Relaxed structures from a DFT study of Ti on Ru's site at the top of the slip by 1/3[-12-10] on (10-10) in Ru (P63/mmc)

They can include metastable forms and reference structures, such as a clean host or a free molecule. Learned potentials proposed many of the starting structures, and made any amorphous part.

A guest at one site (Ru143Ti), relaxed in r2SCAN with the slip held:
144
Lattice="5.4086 -8.5252 0 5.4086 8.5252 0 0.2704 0 21.2724" pbc="T T T"
Ru 5.408 -5.328 0.716
Ru 2.704 -1.066 0.712
Ru 5.409 -1.066 0.715
Ru 8.113 -1.064 0.715
Ru 2.704 3.197 0.712
Ru 5.409 3.197 0.715
Ru 8.113 3.196 0.715
Ru 5.408 7.459 0.716
Ru 4.056 -3.197 1.494
Ru 6.761 -3.197 1.494
Ru 1.351 1.066 1.492
Ru 4.057 1.066 1.493
Ru 6.76 1.066 1.498
Ru 9.466 1.066 1.5
Ru 4.056 5.328 1.494
Ru 6.761 5.328 1.494
Ru 4.056 -5.327 3.047
Ru 6.76 -5.329 3.047
Ru 1.352 -1.065 3.047
Ru 4.057 -1.066 3.047
Ru 6.761 -1.066 3.046
Ru 9.465 -1.067 3.047
Ru 4.057 3.197 3.047
Ru 6.761 3.197 3.046
Ru 5.41 -7.46 3.835
Ru 2.704 -3.194 3.832
Ru 5.409 -3.198 3.828
Ru 8.113 -3.2 3.832
Ru 2.703 1.066 3.834
Ru 5.409 1.066 3.834
Ru 8.112 1.066 3.83
Ru 5.409 5.329 3.828
Ru 5.409 -5.33 5.401
Ru 2.703 -1.054 5.413
Ru 5.41 -1.066 5.4
Ru 8.112 -1.074 5.406
Ru 2.703 3.186 5.413
Ru 5.41 3.197 5.4
Ru 8.112 3.205 5.406
Ru 5.409 7.461 5.401
Ru 4.057 -3.205 6.192
Ru 6.761 -3.193 6.187
Ru 1.357 1.066 6.202
Ru 4.056 1.066 6.172
Ru 6.76 1.066 6.206
Ru 9.461 1.066 6.193
Ru 4.057 5.336 6.192
Ru 6.761 5.324 6.187
Ru 4.057 -5.321 7.674
Ru 6.764 -5.309 7.67
Ru 1.356 -1.085 7.67
Ru 4.052 -1.082 7.665
Ru 6.761 -1.075 7.673
Ru 9.465 -1.073 7.674
Ru 4.052 3.214 7.665
Ru 6.761 3.206 7.673
Ru 5.362 -7.46 8.562
Ru 2.696 -3.182 8.564
Ru 5.415 -3.193 8.582
Ru 8.105 -3.212 8.564
Ti 2.724 1.066 8.642
Ru 5.431 1.066 8.572
Ru 8.119 1.066 8.557
Ru 5.415 5.325 8.582
Ru 4.334 -5.357 10.233
Ru 7.025 -5.268 10.23
Ru 1.616 -1.126 10.23
Ru 7.028 -1.075 10.23
Ru 4.329 -1.042 10.225
Ru 9.742 -1.037 10.233
Ru 4.329 3.173 10.225
Ru 7.028 3.207 10.23
Ru 5.71 -7.46 11.111
Ru 2.985 -3.202 11.124
Ru 5.661 -3.192 11.133
Ru 8.394 -3.191 11.124
Ru 2.962 1.066 11.136
Ru 5.686 1.066 11.124
Ru 8.373 1.066 11.125
Ru 5.661 5.323 11.133
Ru 5.679 -5.33 12.596
Ru 2.974 -1.073 12.59
Ru 5.68 -1.063 12.599
Ru 8.383 -1.063 12.593
Ru 2.974 3.205 12.59
Ru 5.68 3.195 12.599
Ru 8.383 3.194 12.593
Ru 5.679 7.461 12.596
Ru 4.325 -3.199 13.397
Ru 7.031 -3.194 13.39
Ru 1.62 1.066 13.4
Ru 4.33 1.066 13.4
Ru 7.033 1.066 13.393
Ru 9.736 1.066 13.384
Ru 4.325 5.331 13.397
Ru 7.031 5.326 13.39
Ru 4.327 -5.33 14.964
Ru 7.033 -5.326 14.965
Ru 1.624 -1.068 14.965
Ru 4.325 -1.068 14.967
Ru 7.031 -1.065 14.965
Ru 9.735 -1.064 14.964
Ru 4.325 3.199 14.967
Ru 7.031 3.197 14.965
Ru 5.682 -7.46 15.744
Ru 2.974 -3.198 15.748
Ru 5.679 -3.197 15.746
Ru 8.383 -3.196 15.748
Ru 2.975 1.066 15.747
Ru 5.675 1.066 15.743
Ru 8.384 1.066 15.746
Ru 5.679 5.328 15.746
Ru 5.678 -5.328 17.3
Ru 2.974 -1.066 17.3
Ru 5.679 -1.065 17.299
Ru 8.384 -1.065 17.3
Ru 2.974 3.197 17.3
Ru 5.679 3.197 17.299
Ru 8.384 3.196 17.3
Ru 5.678 7.46 17.3
Ru 4.326 -3.197 18.082
Ru 7.031 -3.196 18.082
Ru 1.622 1.066 18.081
Ru 4.327 1.066 18.082
Ru 7.033 1.066 18.082
Ru 9.734 1.066 18.083
Ru 4.326 5.329 18.082
Ru 7.031 5.327 18.082
Ru 4.328 -5.329 19.646
Ru 7.031 -5.328 19.646
Ru 1.623 -1.066 19.646
Ru 4.326 -1.066 19.646
Ru 7.03 -1.065 19.646
Ru 9.736 -1.065 19.646
Ru 4.326 3.197 19.646
Ru 7.03 3.197 19.646
Ru 5.681 -7.46 20.422
Ru 2.975 -3.197 20.419
Ru 5.679 -3.197 20.421
Ru 8.383 -3.197 20.419
Ru 2.975 1.066 20.419
Ru 5.678 1.066 20.422
Ru 8.383 1.066 20.417
Ru 5.679 5.328 20.421

A guest at one site (Ru143Ti), relaxed in r2SCAN with the slip held:
144
Lattice="5.4086 -8.5252 0 5.4086 8.5252 0 0.2704 0 21.2724" pbc="T T T"
Ru 5.409 -5.328 0.711
Ru 2.705 -1.066 0.714
Ru 5.408 -1.065 0.714
Ru 8.113 -1.065 0.714
Ru 2.705 3.197 0.711
Ru 5.408 3.197 0.718
Ru 8.113 3.197 0.718
Ru 5.408 7.459 0.714
Ru 4.056 -3.197 1.494
Ru 6.761 -3.197 1.497
Ru 1.352 1.065 1.497
Ru 4.057 1.065 1.493
Ru 6.76 1.065 1.496
Ru 9.464 1.066 1.494
Ru 4.057 5.329 1.493
Ru 6.76 5.329 1.496
Ru 1.353 -1.067 3.049
Ru 4.057 -1.066 3.048
Ru 6.762 -1.065 3.049
Ru 9.466 -1.066 3.048
Ru 6.76 3.197 3.046
Ru 4.062 -5.328 3.05
Ru 6.76 -5.328 3.056
Ru 4.05 3.197 3.051
Ru 5.41 -7.463 3.83
Ru 2.706 -3.199 3.828
Ru 5.41 -3.194 3.83
Ru 8.111 -3.193 3.834
Ru 2.703 1.061 3.834
Ru 5.407 1.068 3.829
Ru 8.114 1.068 3.828
Ru 5.407 5.326 3.829
Ru 5.387 -5.328 5.39
Ru 2.71 -1.077 5.404
Ru 5.407 -1.058 5.4
Ru 8.118 -1.054 5.404
Ru 2.726 3.197 5.385
Ru 5.404 3.197 5.409
Ru 8.111 3.197 5.403
Ru 5.407 7.452 5.4
Ru 4.06 -3.203 6.202
Ru 6.763 -3.195 6.209
Ru 1.355 1.064 6.209
Ru 4.052 1.072 6.202
Ru 6.759 1.065 6.2
Ru 9.468 1.071 6.202
Ru 4.052 5.322 6.202
Ru 6.759 5.329 6.2
Ru 4.048 -5.328 7.675
Ti 6.733 -5.328 7.733
Ru 1.356 -1.059 7.672
Ru 4.071 -1.067 7.659
Ru 6.765 -1.073 7.672
Ru 9.48 -1.064 7.659
Ru 4.051 3.197 7.679
Ru 6.765 3.197 7.669
Ru 5.389 -7.513 8.579
Ru 2.7 -3.176 8.561
Ru 5.389 -3.144 8.579
Ru 8.138 -3.129 8.573
Ru 2.729 0.998 8.573
Ru 8.109 1.045 8.561
Ru 5.407 1.069 8.567
Ru 5.407 5.325 8.567
Ru 4.344 -5.328 10.217
Ru 7.046 -5.328 10.245
Ru 1.614 -1.068 10.234
Ru 4.315 -1.054 10.234
Ru 7.023 -1.064 10.234
Ru 9.724 -1.078 10.234
Ru 4.332 3.197 10.234
Ru 7.034 3.197 10.227
Ru 5.677 -7.451 11.125
Ru 2.978 -3.201 11.118
Ru 5.677 -3.206 11.125
Ru 8.382 -3.206 11.124
Ru 2.973 1.075 11.124
Ru 5.679 1.071 11.123
Ru 8.387 1.07 11.118
Ru 5.679 5.323 11.123
Ru 5.676 -5.328 12.607
Ru 2.972 -1.066 12.591
Ru 5.678 -1.066 12.591
Ru 8.381 -1.066 12.591
Ru 2.982 3.197 12.608
Ru 5.683 3.197 12.599
Ru 8.383 3.197 12.592
Ru 5.678 7.459 12.591
Ru 4.325 -3.196 13.39
Ru 7.031 -3.196 13.394
Ru 1.622 1.064 13.394
Ru 4.328 1.061 13.391
Ru 7.032 1.064 13.39
Ru 9.734 1.065 13.39
Ru 4.328 5.332 13.391
Ru 7.032 5.33 13.39
Ru 4.33 -5.328 14.962
Ru 7.031 -5.328 14.968
Ru 1.622 -1.066 14.964
Ru 4.327 -1.066 14.962
Ru 7.031 -1.065 14.964
Ru 9.735 -1.066 14.962
Ru 4.323 3.197 14.959
Ru 7.033 3.197 14.961
Ru 5.679 -7.46 15.746
Ru 2.976 -3.197 15.746
Ru 5.679 -3.196 15.746
Ru 8.383 -3.196 15.746
Ru 2.975 1.064 15.746
Ru 5.678 1.067 15.746
Ru 8.384 1.066 15.746
Ru 5.678 5.327 15.746
Ru 5.679 -5.328 17.299
Ru 2.974 -1.066 17.299
Ru 5.679 -1.065 17.3
Ru 8.383 -1.065 17.299
Ru 2.975 3.197 17.299
Ru 5.68 3.197 17.303
Ru 8.382 3.197 17.301
Ru 5.679 7.459 17.3
Ru 4.326 -3.197 18.081
Ru 7.031 -3.196 18.08
Ru 1.622 1.064 18.08
Ru 4.327 1.066 18.081
Ru 7.031 1.066 18.078
Ru 9.735 1.066 18.081
Ru 4.327 5.328 18.081
Ru 7.031 5.328 18.078
Ru 4.33 -5.328 19.647
Ru 7.031 -5.328 19.645
Ru 1.623 -1.067 19.643
Ru 4.327 -1.066 19.646
Ru 7.031 -1.065 19.643
Ru 9.736 -1.066 19.646
Ru 4.324 3.197 19.648
Ru 7.031 3.197 19.641
Ru 5.68 -7.46 20.419
Ru 2.976 -3.198 20.422
Ru 5.68 -3.196 20.419
Ru 8.382 -3.196 20.42
Ru 2.973 1.065 20.42
Ru 5.678 1.067 20.422
Ru 8.384 1.067 20.422
Ru 5.678 5.327 20.422

A guest at one site (Ru143Ti), relaxed in r2SCAN with the slip held:
144
Lattice="5.4086 -8.5252 0 5.4086 8.5252 0 0.2704 0 21.2724" pbc="T T T"
Ru 5.409 -5.328 0.713
Ru 2.704 -1.066 0.714
Ru 5.409 -1.066 0.712
Ru 8.113 -1.066 0.712
Ru 2.704 3.197 0.714
Ru 5.409 3.197 0.712
Ru 8.113 3.198 0.712
Ru 5.409 7.46 0.713
Ru 4.056 -3.197 1.491
Ru 6.761 -3.199 1.497
Ru 1.352 1.066 1.497
Ru 4.058 1.066 1.498
Ru 6.761 1.066 1.494
Ru 9.464 1.066 1.497
Ru 4.056 5.328 1.491
Ru 6.761 5.33 1.497
Ru 4.058 -5.328 3.043
Ru 4.056 -1.066 3.045
Ru 6.76 -1.067 3.049
Ru 9.466 -1.066 3.043
Ru 4.056 3.197 3.045
Ru 6.76 3.198 3.049
Ru 6.76 -5.336 3.053
Ru 1.352 -1.058 3.053
Ru 5.408 -7.46 3.819
Ru 2.702 -3.202 3.824
Ru 5.411 -3.192 3.824
Ru 8.111 -3.192 3.824
Ru 2.705 1.066 3.82
Ru 5.404 1.066 3.832
Ru 8.117 1.066 3.831
Ru 5.411 5.323 3.824
Ru 5.401 -5.312 5.403
Ru 2.712 -1.084 5.406
Ru 5.408 -1.074 5.403
Ru 8.113 -1.074 5.402
Ru 2.712 3.215 5.406
Ru 5.408 3.206 5.403
Ru 8.113 3.205 5.402
Ru 5.401 7.443 5.403
Ru 4.055 -3.199 6.21
Ru 6.76 -3.212 6.199
Ti 1.356 1.066 6.249
Ru 4.081 1.066 6.207
Ru 6.761 1.066 6.195
Ru 9.442 1.066 6.205
Ru 4.055 5.33 6.21
Ru 6.76 5.343 6.199
Ru 4.067 -5.333 7.668
Ru 6.757 -5.309 7.687
Ru 1.349 -1.085 7.687
Ru 4.046 -1.067 7.668
Ru 6.764 -1.067 7.667
Ru 9.475 -1.061 7.668
Ru 4.046 3.198 7.668
Ru 6.764 3.198 7.667
Ru 5.395 -7.46 8.581
Ru 2.708 -3.227 8.567
Ru 5.402 -3.152 8.566
Ru 8.116 -3.167 8.567
Ru 2.722 1.066 8.59
Ru 5.419 1.066 8.565
Ru 8.106 1.066 8.563
Ru 5.402 5.283 8.566
Ru 7.035 -5.371 10.238
Ru 4.324 -5.312 10.23
Ru 4.328 -1.063 10.234
Ru 7.029 -1.057 10.229
Ru 9.733 -1.082 10.23
Ru 1.626 -1.023 10.238
Ru 4.328 3.194 10.234
Ru 7.029 3.188 10.229
Ru 5.669 -7.46 11.138
Ru 2.968 -3.191 11.12
Ru 5.685 -3.201 11.117
Ru 8.376 -3.203 11.12
Ru 2.984 1.066 11.14
Ru 5.673 1.066 11.127
Ru 8.391 1.066 11.121
Ru 5.685 5.333 11.117
Ru 5.676 -5.326 12.594
Ru 2.979 -1.069 12.601
Ru 5.678 -1.068 12.595
Ru 8.383 -1.067 12.593
Ru 2.979 3.2 12.601
Ru 5.678 3.199 12.595
Ru 8.383 3.199 12.593
Ru 5.676 7.457 12.594
Ru 4.328 -3.198 13.389
Ru 7.031 -3.197 13.391
Ru 1.622 1.066 13.387
Ru 4.329 1.066 13.401
Ru 7.031 1.066 13.388
Ru 9.733 1.066 13.397
Ru 4.328 5.33 13.389
Ru 7.031 5.328 13.391
Ru 4.327 -5.328 14.964
Ru 7.031 -5.328 14.964
Ru 1.622 -1.066 14.964
Ru 4.327 -1.067 14.964
Ru 7.031 -1.066 14.964
Ru 9.735 -1.066 14.964
Ru 4.327 3.198 14.964
Ru 7.031 3.198 14.964
Ru 5.679 -7.46 15.747
Ru 2.975 -3.197 15.745
Ru 5.679 -3.197 15.746
Ru 8.384 -3.197 15.745
Ru 2.974 1.066 15.747
Ru 5.679 1.066 15.748
Ru 8.383 1.066 15.747
Ru 5.679 5.328 15.746
Ru 5.679 -5.328 17.299
Ru 2.975 -1.066 17.298
Ru 5.679 -1.066 17.3
Ru 8.383 -1.066 17.299
Ru 2.975 3.197 17.298
Ru 5.679 3.197 17.3
Ru 8.383 3.197 17.299
Ru 5.679 7.459 17.299
Ru 4.327 -3.197 18.081
Ru 7.031 -3.198 18.078
Ru 1.622 1.066 18.079
Ru 4.328 1.066 18.082
Ru 7.031 1.066 18.078
Ru 9.735 1.066 18.081
Ru 4.327 5.328 18.081
Ru 7.031 5.329 18.078
Ru 4.327 -5.328 19.646
Ru 7.031 -5.328 19.644
Ru 1.623 -1.066 19.644
Ru 4.326 -1.066 19.646
Ru 7.031 -1.065 19.645
Ru 9.736 -1.066 19.646
Ru 4.326 3.197 19.646
Ru 7.031 3.196 19.645
Ru 5.679 -7.46 20.417
Ru 2.975 -3.197 20.419
Ru 5.679 -3.197 20.419
Ru 8.383 -3.197 20.419
Ru 2.974 1.066 20.418
Ru 5.677 1.066 20.422
Ru 8.385 1.066 20.424
Ru 5.679 5.328 20.419

A guest at one site (Ru143Ti), relaxed in r2SCAN with the slip held:
144
Lattice="5.4086 -8.5252 0 5.4086 8.5252 0 0.2704 0 21.2724" pbc="T T T"
Ru 5.385 -5.328 0.706
Ru 5.409 -1.066 0.704
Ru 8.113 -1.085 0.716
Ru 2.704 -1.047 0.716
Ti 2.704 3.197 0.716
Ru 5.432 3.197 0.706
Ru 8.113 3.197 0.72
Ru 5.409 7.46 0.704
Ru 4.056 -3.191 1.498
Ru 6.754 -3.182 1.501
Ru 1.346 1.05 1.501
Ru 4.063 1.051 1.501
Ru 6.762 1.06 1.498
Ru 9.464 1.06 1.498
Ru 4.063 5.343 1.501
Ru 6.762 5.334 1.498
Ru 4.057 -5.328 3.054
Ru 6.76 -5.328 3.067
Ru 1.357 -1.072 3.057
Ru 4.052 -1.072 3.057
Ru 6.765 -1.059 3.057
Ru 9.46 -1.059 3.057
Ru 4.058 3.197 3.067
Ru 6.76 3.197 3.054
Ru 5.408 -7.462 3.839
Ru 2.704 -3.192 3.832
Ru 5.408 -3.195 3.839
Ru 8.113 -3.205 3.826
Ru 2.704 1.073 3.826
Ru 5.409 1.064 3.839
Ru 8.113 1.061 3.832
Ru 5.409 5.33 3.839
Ru 5.407 -5.328 5.408
Ru 2.704 -1.062 5.406
Ru 5.408 -1.066 5.411
Ru 8.113 -1.069 5.406
Ru 2.704 3.197 5.407
Ru 5.41 3.197 5.408
Ru 8.113 3.197 5.407
Ru 5.408 7.46 5.411
Ru 4.056 -3.195 6.206
Ru 6.759 -3.198 6.204
Ru 1.351 1.067 6.204
Ru 4.058 1.067 6.204
Ru 6.761 1.064 6.206
Ru 9.464 1.064 6.206
Ru 4.058 5.327 6.204
Ru 6.761 5.33 6.206
Ru 4.056 -5.328 7.672
Ru 6.762 -5.328 7.679
Ru 1.353 -1.065 7.676
Ru 4.055 -1.064 7.677
Ru 6.762 -1.067 7.676
Ru 9.464 -1.067 7.677
Ru 4.054 3.197 7.679
Ru 6.762 3.197 7.673
Ru 5.409 -7.46 8.564
Ru 2.704 -3.199 8.565
Ru 5.409 -3.197 8.564
Ru 8.113 -3.196 8.567
Ru 2.704 1.065 8.567
Ru 5.409 1.066 8.564
Ru 8.113 1.067 8.565
Ru 5.409 5.327 8.564
Ru 4.327 -5.328 10.232
Ru 7.029 -5.328 10.233
Ru 1.622 -1.065 10.233
Ru 4.328 -1.066 10.233
Ru 7.031 -1.066 10.233
Ru 9.736 -1.066 10.233
Ru 4.329 3.197 10.232
Ru 7.03 3.197 10.233
Ru 5.678 -7.459 11.121
Ru 2.975 -3.196 11.119
Ru 5.678 -3.197 11.121
Ru 8.384 -3.197 11.12
Ru 2.975 1.066 11.12
Ru 5.679 1.066 11.121
Ru 8.383 1.065 11.119
Ru 5.679 5.328 11.121
Ru 5.679 -5.328 12.595
Ru 2.975 -1.065 12.591
Ru 5.679 -1.066 12.595
Ru 8.383 -1.066 12.591
Ru 2.975 3.197 12.592
Ru 5.678 3.197 12.596
Ru 8.383 3.197 12.589
Ru 5.679 7.46 12.595
Ru 4.327 -3.197 13.39
Ru 7.032 -3.196 13.388
Ru 1.623 1.065 13.388
Ru 4.326 1.065 13.388
Ru 7.031 1.066 13.39
Ru 9.735 1.066 13.39
Ru 4.326 5.329 13.388
Ru 7.031 5.328 13.39
Ru 4.328 -5.328 14.965
Ru 7.031 -5.328 14.959
Ru 1.623 -1.066 14.962
Ru 4.327 -1.066 14.962
Ru 7.032 -1.065 14.962
Ru 9.735 -1.065 14.962
Ru 4.327 3.197 14.959
Ru 7.03 3.197 14.964
Ru 5.679 -7.459 15.742
Ru 2.975 -3.197 15.744
Ru 5.679 -3.197 15.742
Ru 8.383 -3.197 15.745
Ru 2.975 1.065 15.745
Ru 5.68 1.066 15.742
Ru 8.383 1.065 15.744
Ru 5.68 5.328 15.742
Ru 5.68 -5.328 17.298
Ru 2.975 -1.068 17.296
Ru 5.679 -1.066 17.296
Ru 8.383 -1.064 17.296
Ru 2.974 3.197 17.299
Ru 5.678 3.197 17.298
Ru 8.383 3.197 17.292
Ru 5.679 7.459 17.296
Ru 4.327 -3.2 18.077
Ru 7.031 -3.194 18.078
Ru 1.623 1.062 18.078
Ru 4.327 1.062 18.078
Ru 7.03 1.068 18.077
Ru 9.736 1.068 18.077
Ru 4.327 5.332 18.078
Ru 7.03 5.326 18.077
Ru 4.331 -5.328 19.645
Ru 7.013 -5.328 19.635
Ru 1.615 -1.077 19.644
Ru 4.334 -1.077 19.644
Ru 7.024 -1.055 19.644
Ru 9.743 -1.055 19.644
Ru 4.345 3.197 19.635
Ru 7.027 3.197 19.645
Ru 5.683 -7.459 20.425
Ru 2.975 -3.195 20.423
Ru 5.683 -3.198 20.425
Ru 8.383 -3.177 20.416
Ru 2.975 1.046 20.416
Ru 5.675 1.067 20.425
Ru 8.383 1.064 20.423
Ru 5.675 5.327 20.425

A guest at one site (Ru143Ti), relaxed in r2SCAN with the slip held:
144
Lattice="5.4086 -8.5252 0 5.4086 8.5252 0 0.2704 0 21.2724" pbc="T T T"
Ru 5.404 -5.328 0.736
Ru 2.701 -1.071 0.722
Ru 5.411 -1.061 0.722
Ru 8.11 -1.06 0.722
Ru 2.708 3.197 0.735
Ru 5.407 3.197 0.717
Ru 8.114 3.197 0.717
Ru 5.411 7.454 0.722
Ru 4.056 -3.196 1.502
Ru 6.761 -3.204 1.489
Ru 1.352 1.073 1.489
Ru 4.057 1.064 1.502
Ru 6.761 1.061 1.497
Ru 9.465 1.065 1.502
Ru 4.057 5.33 1.502
Ru 6.761 5.333 1.497
Ru 4.055 -5.328 3.052
Ru 6.761 -5.328 3.051
Ru 1.352 -1.062 3.05
Ru 4.057 -1.066 3.056
Ru 6.761 -1.07 3.05
Ru 9.465 -1.065 3.056
Ru 4.058 3.197 3.052
Ru 6.761 3.197 3.055
Ru 5.408 -7.459 3.836
Ru 2.703 -3.195 3.836
Ru 5.408 -3.198 3.836
Ru 8.114 -3.197 3.836
Ru 2.705 1.066 3.836
Ru 5.41 1.064 3.836
Ru 8.112 1.064 3.836
Ru 5.41 5.33 3.836
Ru 5.407 -5.328 5.411
Ru 2.705 -1.065 5.408
Ru 5.408 -1.066 5.408
Ru 8.114 -1.066 5.408
Ru 2.706 3.197 5.411
Ru 5.407 3.197 5.404
Ru 8.114 3.197 5.405
Ru 5.408 7.46 5.408
Ru 4.057 -3.196 6.202
Ru 6.761 -3.197 6.203
Ru 1.352 1.066 6.203
Ru 4.056 1.065 6.202
Ru 6.761 1.066 6.201
Ru 9.465 1.065 6.202
Ru 4.056 5.329 6.202
Ru 6.761 5.328 6.201
Ru 4.055 -5.328 7.676
Ru 6.761 -5.328 7.675
Ru 1.352 -1.065 7.677
Ru 4.057 -1.065 7.677
Ru 6.761 -1.067 7.677
Ru 9.465 -1.066 7.677
Ru 4.058 3.197 7.675
Ru 6.76 3.197 7.678
Ru 5.409 -7.46 8.564
Ru 2.705 -3.197 8.564
Ru 5.409 -3.197 8.564
Ru 8.112 -3.197 8.564
Ru 2.703 1.066 8.564
Ru 5.408 1.067 8.565
Ru 8.114 1.066 8.564
Ru 5.408 5.327 8.565
Ru 4.328 -5.328 10.232
Ru 7.032 -5.328 10.23
Ru 1.622 -1.067 10.229
Ru 4.327 -1.066 10.232
Ru 7.031 -1.064 10.229
Ru 9.735 -1.065 10.232
Ru 4.326 3.197 10.232
Ru 7.031 3.197 10.228
Ru 5.68 -7.46 11.119
Ru 2.974 -3.198 11.12
Ru 5.68 -3.196 11.119
Ru 8.383 -3.196 11.119
Ru 2.974 1.065 11.119
Ru 5.68 1.067 11.121
Ru 8.383 1.067 11.12
Ru 5.68 5.327 11.121
Ru 5.68 -5.328 12.59
Ru 2.975 -1.066 12.593
Ru 5.679 -1.065 12.594
Ru 8.383 -1.065 12.593
Ru 2.974 3.197 12.59
Ru 5.678 3.197 12.597
Ru 8.384 3.197 12.598
Ru 5.679 7.459 12.594
Ru 4.326 -3.197 13.386
Ru 7.031 -3.196 13.39
Ru 1.623 1.065 13.39
Ru 4.327 1.066 13.386
Ru 7.031 1.065 13.389
Ru 9.735 1.066 13.386
Ru 4.327 5.328 13.386
Ru 7.031 5.328 13.389
Ru 4.329 -5.328 14.959
Ru 7.031 -5.328 14.963
Ru 1.623 -1.068 14.961
Ru 4.327 -1.065 14.958
Ru 7.031 -1.063 14.961
Ru 9.735 -1.066 14.958
Ru 4.325 3.197 14.959
Ru 7.031 3.197 14.957
Ru 5.679 -7.463 15.743
Ru 2.976 -3.2 15.742
Ru 5.679 -3.193 15.743
Ru 8.383 -3.193 15.743
Ru 2.975 1.062 15.743
Ru 5.678 1.068 15.742
Ru 8.384 1.068 15.742
Ru 5.678 5.325 15.742
Ru 5.662 -5.328 17.288
Ru 2.982 -1.077 17.297
Ru 5.672 -1.054 17.297
Ru 8.39 -1.055 17.297
Ru 2.991 3.197 17.288
Ru 5.675 3.197 17.298
Ru 8.387 3.197 17.298
Ru 5.672 7.448 17.297
Ru 4.331 -3.198 18.084
Ru 7.031 -3.178 18.073
Ru 1.623 1.047 18.073
Ru 4.323 1.067 18.084
Ru 7.031 1.064 18.082
Ru 9.739 1.066 18.084
Ru 4.323 5.327 18.084
Ru 7.031 5.33 18.082
Ru 4.302 -5.328 19.636
Ti 7.031 -5.328 19.639
Ru 4.327 -1.066 19.634
Ru 7.031 -1.085 19.646
Ru 9.735 -1.066 19.634
Ru 1.623 -1.046 19.646
Ru 4.352 3.197 19.636
Ru 7.031 3.197 19.651
Ru 5.673 -7.472 20.427
Ru 2.973 -3.19 20.423
Ru 5.673 -3.184 20.427
Ru 8.389 -3.185 20.428
Ru 2.981 1.053 20.428
Ru 5.681 1.059 20.423
Ru 8.382 1.059 20.423
Ru 5.681 5.335 20.423
